Relaxed point defects in AgLuTe2 (P-421m)

Each is one defect in a periodic cell, named by the atoms that it adds and removes. Nearby atoms may have rearranged, and its site needn't be the most stable one. Unless it was free, the lattice is the bulk crystal's, which may come from another functional.

One Ag vacancy (Ag11Lu12Te24, charge -1), relaxed in r2SCAN+rVV10:
47
Lattice="7.0259 7.0259 0 -7.0259 7.0259 0 0 0 13.6441" pbc="T T T"
Ag -0.001 7.01 0.008
Ag -3.495 10.518 0.09
Lu 0.014 3.52 0.879
Lu -0.009 10.559 0.88
Te -2.099 5.593 1.332
Te 4.964 5.624 1.259
Te -4.981 8.429 1.264
Te 2.086 8.461 1.334
Te -1.398 2.088 3.211
Te 1.405 4.932 3.239
Te -1.381 9.129 3.238
Te 1.425 11.977 3.214
Lu 3.559 6.981 3.582
Lu -3.532 7.088 3.584
Ag 7.01 7.016 4.541
Ag -3.507 10.532 4.525
Ag 3.519 10.529 4.517
Ag -0.012 7.015 4.556
Lu 0.03 10.551 5.45
Lu -0.032 3.536 5.451
Te 2.116 8.432 5.844
Te -2.134 5.621 5.855
Te 4.925 5.587 5.869
Te -4.947 8.465 5.858
Te -1.409 2.081 7.773
Te 1.411 4.911 7.791
Te -1.371 9.138 7.787
Te 1.438 11.985 7.777
Lu 3.513 7.013 8.188
Lu -3.499 7.082 8.188
Ag -0.007 7.004 9.104
Ag -3.494 10.528 9.1
Ag 3.519 10.523 9.089
Ag -0.003 14.046 9.126
Lu -0.056 3.5 10.054
Lu 0.049 10.584 10.053
Te -2.126 5.62 10.399
Te 4.925 5.606 10.43
Te 2.099 8.431 10.399
Te -4.942 8.46 10.429
Te 1.434 4.946 12.308
Te -1.403 9.103 12.306
Te -1.374 2.056 12.375
Te 1.397 12.009 12.377
Lu -3.522 7.028 12.765
Lu 3.53 7.055 12.762
Ag 3.512 10.528 13.528
